Relaxed structures from a DFT study of one Sn atom on free-standing graphene with a six-atom hole (one ring) whose 6 rim atoms each carry one H

They can include metastable forms and reference structures, such as a clean host or a free molecule. Learned potentials proposed many of the starting structures, and made any amorphous part.

A slab (C66H6Sn), relaxed in r2SCAN+rVV10:
73
Lattice="14.7285 0 0 -7.3642 12.7552 0 0 0 14" pbc="T T F"
H 1.635 0.988 5.722
H -5.729 11.767 5.722
C 3.699 0.713 6.33
C 2.433 1.406 6.324
C -4.93 11.348 6.323
C -3.665 12.042 6.33
C 4.923 1.427 6.424
C -2.44 11.328 6.426
C 6.141 0.71 6.462
C 7.362 1.417 6.528
C 2.444 2.84 6.474
C 4.907 2.833 6.48
C 7.357 2.835 6.547
C 3.66 3.538 6.522
C 6.129 3.541 6.531
C 1.216 3.559 6.543
C -3.704 9.218 6.528
C -1.234 9.215 6.537
C 8.58 9.196 6.539
C -4.918 9.916 6.474
C -2.457 9.923 6.485
C -0.007 9.921 6.55
C -0.002 11.338 6.529
C -1.222 12.046 6.462
C 8.583 0.707 6.581
C 9.808 1.42 6.634
H 0.014 1.81 6.61
C 9.81 2.835 6.627
C -0.007 2.888 6.592
C -1.22 3.55 6.637
C 8.58 3.544 6.591
C 11.032 3.546 6.646
C -1.234 4.97 6.62
C 1.22 4.975 6.58
C 3.667 4.962 6.575
C 6.129 4.958 6.572
C 8.581 4.954 6.596
C 11.034 4.963 6.626
C -2.465 5.676 6.621
C -0.009 5.676 6.603
C 2.449 5.676 6.585
C 4.896 5.668 6.586
C 7.352 5.66 6.59
C 9.812 5.663 6.607
C -2.468 7.088 6.597
C -0.012 7.096 6.596
C 2.448 7.093 6.601
C 4.899 7.08 6.609
C 7.355 7.08 6.596
C 9.812 7.08 6.59
C -3.696 7.794 6.584
C -1.234 7.798 6.581
C 1.218 7.801 6.596
C 3.671 7.793 6.615
C 6.131 7.786 6.609
C 8.584 7.781 6.577
C 1.217 9.212 6.59
C 3.669 9.21 6.637
C 6.144 9.206 6.627
C 2.446 9.921 6.622
C 7.359 9.868 6.583
H 7.378 10.946 6.599
C 2.444 11.336 6.631
C 1.22 12.049 6.58
C 11.035 0.72 6.688
C 12.218 1.448 6.713
C 12.253 2.829 6.674
C 4.89 9.927 6.666
C 4.855 11.308 6.712
C 3.672 12.035 6.687
H 13.152 0.913 6.752
H 5.788 11.844 6.76
Sn 2.38 0 8.278

A slab (C66H6Sn), relaxed in r2SCAN+rVV10:
73
Lattice="14.7285 0 0 -7.3642 12.7552 0 0 0 14" pbc="T T F"
H 13.11 0.988 5.72
H 5.745 11.768 5.717
C 12.318 1.407 6.33
C 4.955 11.35 6.33
C 3.689 12.043 6.349
C 11.053 0.713 6.35
C 8.612 0.71 6.49
C 7.391 1.417 6.549
C 9.83 1.428 6.451
C 9.846 2.832 6.504
C 12.307 2.84 6.478
C 11.094 3.538 6.538
C -1.19 3.559 6.534
C 3.73 9.218 6.536
C 6.174 9.196 6.531
C 2.483 9.923 6.503
C 4.945 9.916 6.476
C 0.027 11.338 6.548
C 2.466 11.328 6.45
C 1.248 12.046 6.489
C 6.17 0.707 6.589
C 4.945 1.419 6.626
H 0.011 1.81 6.578
C 2.499 2.828 6.647
C 4.943 2.835 6.621
C 7.397 2.834 6.566
C 0.031 2.888 6.569
C 1.245 3.55 6.613
C 3.721 3.545 6.631
C 6.173 3.544 6.599
C 8.624 3.541 6.554
C -1.195 4.975 6.576
C 1.259 4.969 6.607
C 3.719 4.962 6.618
C 6.172 4.954 6.602
C 8.623 4.958 6.588
C 11.086 4.962 6.587
C -2.423 5.676 6.59
C 0.035 5.676 6.597
C 2.491 5.676 6.613
C 4.942 5.663 6.607
C 7.401 5.659 6.599
C 9.858 5.668 6.598
C -2.423 7.092 6.604
C 0.037 7.096 6.598
C 2.493 7.088 6.599
C 4.941 7.079 6.591
C 7.399 7.08 6.595
C 9.854 7.08 6.61
C -3.645 7.793 6.613
C -1.192 7.801 6.599
C 1.26 7.798 6.588
C 3.722 7.794 6.587
C 6.17 7.781 6.575
C 8.624 7.786 6.603
C -3.643 9.21 6.626
C -1.191 9.212 6.596
C 1.261 9.214 6.552
C 8.609 9.206 6.608
C -4.864 9.927 6.642
C -2.42 9.921 6.617
C 0.033 9.921 6.564
C 7.397 9.867 6.564
H 7.377 10.945 6.572
C -2.419 11.336 6.624
C -1.194 12.048 6.588
C 3.717 0.72 6.664
H 1.601 0.911 6.713
C 2.534 1.447 6.68
C -4.83 11.308 6.675
H -5.763 11.844 6.707
C -3.647 12.035 6.662
Sn 12.392 -0.001 8.283

A slab (C66H6Sn), relaxed in r2SCAN+rVV10:
73
Lattice="14.7285 0 0 -7.3642 12.7552 0 0 0 14" pbc="T T F"
H 5.671 11.686 5.73
H 0.001 1.843 5.873
H 1.582 0.908 6.044
H 13.149 0.941 6.02
C -0.002 2.915 5.975
C 1.221 3.57 6.045
C 2.508 1.455 6.116
C 12.216 1.472 6.131
C 2.468 2.845 6.093
C 12.257 2.853 6.113
C -1.218 3.575 6.057
C -1.227 4.989 6.143
C 1.229 4.983 6.126
C 3.685 0.737 6.246
C 4.912 2.853 6.233
C 3.687 3.561 6.176
C 11.035 3.574 6.209
C 3.684 4.977 6.205
C -2.455 5.696 6.228
C 0.002 5.691 6.157
C 2.457 5.686 6.19
C 0.005 7.108 6.228
C 6.143 0.73 6.308
C 8.588 0.73 6.313
C 11.037 0.735 6.25
C 4.916 1.438 6.262
C 7.36 1.44 6.308
C 9.807 1.443 6.267
C 7.362 2.858 6.302
C 9.815 2.86 6.254
C 6.14 3.566 6.282
C 8.586 3.573 6.301
C 6.138 4.979 6.319
C 8.591 4.983 6.349
C 11.04 4.991 6.251
C 4.908 5.68 6.283
C 9.818 5.699 6.336
C -2.449 7.104 6.296
C 2.454 7.097 6.251
C 4.905 7.092 6.344
C -1.22 7.814 6.282
C 1.232 7.812 6.259
C 3.68 7.799 6.322
C -1.215 9.23 6.322
C 1.239 9.231 6.309
C 0.007 9.939 6.318
C 0.01 11.359 6.328
C -1.217 12.064 6.324
C 1.234 12.072 6.334
C 7.363 5.695 6.4
C 9.821 7.116 6.415
C -3.677 7.813 6.391
C -3.672 9.224 6.448
C 3.681 9.211 6.377
C -2.448 9.937 6.376
C 2.463 9.933 6.356
C -2.438 11.35 6.357
C 2.472 11.367 6.371
C -3.676 12.048 6.375
C 3.684 12.07 6.374
C 7.36 7.099 6.521
C 6.126 7.794 6.499
C 4.915 9.893 6.499
C 4.936 11.349 6.503
C 8.594 7.833 6.567
C -4.9 9.935 6.609
C -4.84 11.332 6.556
H -5.768 11.874 6.641
C 6.102 9.19 6.659
C 8.601 9.227 6.756
C 7.321 9.891 7.148
Sn 6.746 12 7.716
H 7.264 9.762 8.27

A slab (C66H6Sn), relaxed in r2SCAN+rVV10:
73
Lattice="14.7285 0 0 -7.3642 12.7552 0 0 0 14" pbc="T T F"
H 2.476 1.318 5.796
H -0.098 2.804 5.795
Sn 0.397 0.688 6.529
C 2.481 1.422 6.925
C -0.01 2.86 6.924
C 2.456 2.864 7.24
C 1.251 3.559 7.24
C 3.684 0.681 7.366
C -1.254 3.532 7.365
C 4.886 1.388 7.53
C 4.896 2.822 7.541
C 3.676 3.541 7.486
C -1.243 4.926 7.527
C 1.227 4.955 7.485
C -0.006 5.652 7.539
C 12.254 2.823 7.565
C 3.673 4.949 7.642
C 2.448 5.657 7.642
C -3.684 12.025 7.564
C 6.119 0.683 7.676
C 7.343 1.395 7.73
C 12.201 1.432 7.716
C 7.346 2.815 7.72
C 9.801 2.817 7.735
C 6.115 3.523 7.674
C 8.567 3.524 7.745
C 11.022 3.533 7.669
C 11.028 4.944 7.691
C -2.47 5.642 7.672
C -2.466 7.058 7.725
C -0.009 7.058 7.672
C -1.237 7.771 7.717
C -1.233 9.183 7.744
C -2.463 9.897 7.733
C -4.862 11.284 7.713
C -2.453 11.313 7.67
C -1.234 12.024 7.694
C 8.569 0.69 7.782
C 11.031 0.707 7.837
H 13.137 0.903 7.796
C 9.793 1.403 7.777
C 6.121 4.94 7.753
C 8.572 4.941 7.769
C 7.347 5.645 7.811
C 4.896 5.652 7.765
C 9.8 5.652 7.758
C 2.445 7.068 7.765
C 9.806 7.061 7.805
C -3.689 7.767 7.777
C 1.216 7.772 7.752
C -3.683 9.184 7.773
C 1.213 9.186 7.812
C -4.905 9.908 7.832
C -0.009 9.895 7.771
C -0.007 11.315 7.762
H -5.788 11.83 7.792
C 1.21 12.024 7.81
C 4.894 7.062 7.871
C 7.35 7.063 7.892
C 3.667 7.771 7.872
C 6.122 7.768 7.946
C 8.579 7.768 7.889
C 3.663 9.187 7.948
C 2.44 9.898 7.896
C 2.436 11.315 7.895
C 8.573 9.184 7.958
C 3.665 12.017 7.964
C 6.133 9.18 8.059
C 7.358 9.837 8.092
C 4.882 9.902 8.061
C 4.838 11.292 8.097
H 7.362 10.909 8.203
H 5.765 11.832 8.205

A slab (C66H6Sn), relaxed in r2SCAN+rVV10:
73
Lattice="14.7285 0 0 -7.3642 12.7552 0 0 0 14" pbc="T T F"
H 4.831 11.165 5.725
Sn 7.028 11.833 6.284
C 4.912 11.281 6.846
C 3.695 12.058 7.232
H 13.171 0.94 7.331
C 4.913 9.876 7.339
C 11.057 0.72 7.374
C 12.237 1.471 7.421
C 2.491 11.356 7.422
C 9.828 1.428 7.537
C 3.691 9.199 7.496
C 6.114 9.199 7.506
C 2.471 9.92 7.47
C 7.365 9.946 7.506
C 8.609 0.718 7.598
C 9.834 2.845 7.611
C 12.276 2.837 7.604
C 11.052 3.56 7.628
C 7.374 7.096 7.649
C 6.14 7.79 7.627
C 8.612 7.82 7.638
C 1.254 9.22 7.591
C 8.615 9.222 7.639
C 0.024 9.928 7.645
C 1.256 12.06 7.575
C 7.381 1.428 7.695
C 7.38 2.847 7.71
C -1.2 3.556 7.734
C 8.605 3.559 7.669
C -1.208 4.973 7.723
C 6.153 4.969 7.738
C 8.608 4.972 7.678
C 11.059 4.975 7.667
C -2.436 5.681 7.682
C 4.923 5.67 7.744
C 7.379 5.685 7.691
C 9.836 5.684 7.67
C -2.43 7.09 7.687
C 0.022 7.096 7.708
C 2.469 7.087 7.707
C 4.917 7.083 7.676
C 9.842 7.101 7.67
C -3.658 7.799 7.691
C -1.202 7.801 7.692
C 1.247 7.801 7.671
C 3.693 7.79 7.65
C -3.65 9.211 7.74
C -1.195 9.219 7.696
C -2.426 9.926 7.749
C 0.031 11.349 7.658
C -1.194 12.053 7.746
C 6.165 0.718 7.767
C 4.931 2.843 7.837
C 6.158 3.555 7.766
C 1.244 4.969 7.81
C 3.699 4.967 7.801
C 0.019 5.677 7.753
C 2.473 5.675 7.784
C -4.878 9.922 7.763
C -2.418 11.34 7.795
C 3.709 0.729 7.944
C 4.938 1.428 7.853
H -0.001 1.819 7.934
C 2.485 2.838 7.946
C 0.01 2.895 7.865
C 1.234 3.556 7.893
C 3.705 3.552 7.865
C -4.829 11.312 7.883
C -3.653 12.038 7.893
C 2.53 1.452 8.023
H -5.755 11.855 7.998
H 1.599 0.919 8.128
H 7.288 10.753 8.275

A slab (C66H6Sn), relaxed in r2SCAN+rVV10:
73
Lattice="14.7285 0 0 -7.3642 12.7552 0 0 0 14" pbc="T T F"
Sn 8.536 10.713 5.716
H 13.146 0.908 7.227
H -0.002 1.82 7.207
C 11.037 0.728 7.319
C 9.806 1.427 7.339
C 12.216 1.449 7.269
C 9.81 2.841 7.345
C 12.254 2.837 7.283
C -0.005 2.896 7.257
C -1.227 3.557 7.279
C 1.208 3.556 7.308
C 11.035 3.55 7.332
C -1.235 4.97 7.33
C 1.218 4.972 7.333
C -0.008 5.675 7.342
C 6.135 0.717 7.39
C 8.58 0.717 7.359
H 1.569 0.893 7.41
C 2.493 1.448 7.412
C 4.914 1.43 7.403
C 7.362 1.425 7.371
C 2.459 2.83 7.355
C 4.906 2.845 7.379
C 7.36 2.846 7.374
C 3.682 3.552 7.364
C 6.135 3.557 7.378
C 8.581 3.552 7.373
C 3.678 4.972 7.36
C 6.131 4.967 7.391
C 8.583 4.966 7.409
C 11.039 4.968 7.376
C -2.464 5.674 7.376
C 2.446 5.679 7.355
C 4.9 5.68 7.38
C 7.358 5.676 7.428
C 9.814 5.67 7.425
C -2.46 7.087 7.426
C -0.009 7.095 7.373
C 2.442 7.088 7.371
C 4.897 7.098 7.398
C -1.235 7.8 7.41
C 1.213 7.799 7.376
C 3.668 7.796 7.393
C -1.237 9.216 7.429
C 1.209 9.217 7.382
C 3.662 9.211 7.41
C -0.01 9.924 7.394
C 2.44 9.925 7.386
C -0.012 11.348 7.383
C 2.439 11.339 7.374
C 4.856 11.317 7.423
H 5.799 11.839 7.421
C 3.676 12.036 7.367
C -1.238 12.059 7.396
C 1.212 12.051 7.366
C 3.686 0.726 7.451
C 7.36 7.089 7.485
C 9.817 7.081 7.493
C -3.683 7.79 7.493
C 6.126 7.816 7.454
C 8.586 7.777 7.539
C -3.67 9.204 7.538
C 6.123 9.217 7.519
C -2.462 9.92 7.484
C 4.886 9.922 7.459
C -2.475 11.353 7.451
C -3.686 12.056 7.514
C 8.593 9.193 7.646
C -4.9 9.906 7.646
C 7.36 9.942 7.669
C -4.932 11.348 7.668
H 7.328 10.835 8.284
H -5.689 11.825 8.279

A slab (C66H6), relaxed in r2SCAN+rVV10:
72
Lattice="14.7285 0 0 -7.3642 12.7552 0 0 0 14" pbc="T T F"
C 8.579 0.708 6.946
C 11.035 0.722 6.919
H 13.149 0.909 6.911
C 9.807 1.422 6.933
C 12.217 1.447 6.923
C 9.811 2.836 6.944
C 12.253 2.832 6.946
C 2.446 9.92 6.945
C 4.889 9.924 6.95
C 2.442 11.334 6.933
C 4.852 11.309 6.927
H 5.784 11.847 6.918
C 1.215 12.048 6.946
C 3.671 12.033 6.92
C 6.136 0.708 6.995
C 4.909 1.422 7.02
C 7.358 1.415 6.969
H -0.006 1.817 7.005
C 2.463 2.832 7.036
C 4.905 2.836 7.01
C 7.358 2.838 6.971
C -0.006 2.893 6.999
C 3.683 3.547 7.017
C 6.136 3.546 6.987
C 8.58 3.546 6.96
C 11.033 3.546 6.951
C -1.224 3.554 6.973
C 1.211 3.554 7.016
C -1.233 4.968 6.978
C 1.22 4.968 6.999
C 3.678 4.966 6.999
C 6.134 4.959 6.984
C 8.582 4.959 6.972
C 11.038 4.966 6.968
C -2.465 5.674 6.976
C -0.006 5.671 6.986
C 2.452 5.674 6.994
C 4.901 5.67 6.987
C 7.358 5.664 6.981
C 9.815 5.67 6.978
C -2.463 7.085 6.988
C -0.006 7.092 6.98
C 2.45 7.085 6.977
C 4.9 7.082 6.976
C 7.358 7.084 6.988
C 9.816 7.082 6.996
C -3.686 7.79 7.001
C -1.23 7.797 6.985
C 1.218 7.797 6.972
C 3.674 7.79 6.968
C 6.131 7.788 6.98
C 8.585 7.788 7.002
C -3.682 9.209 7.02
C -1.229 9.209 6.989
C 1.216 9.209 6.96
C 3.669 9.209 6.952
C 6.14 9.202 6.976
C 8.576 9.201 7.02
C -4.902 9.924 7.039
C -2.459 9.92 7.012
C -0.007 9.917 6.972
C 7.358 9.863 7.003
H 7.358 10.939 7.009
C -2.455 11.334 7.022
C -0.006 11.34 6.969
C -1.228 12.048 6.996
C 3.681 0.723 7.051
H 1.568 0.91 7.086
C 2.499 1.447 7.062
C -4.865 11.309 7.065
H -5.797 11.846 7.089
C -3.684 12.033 7.052
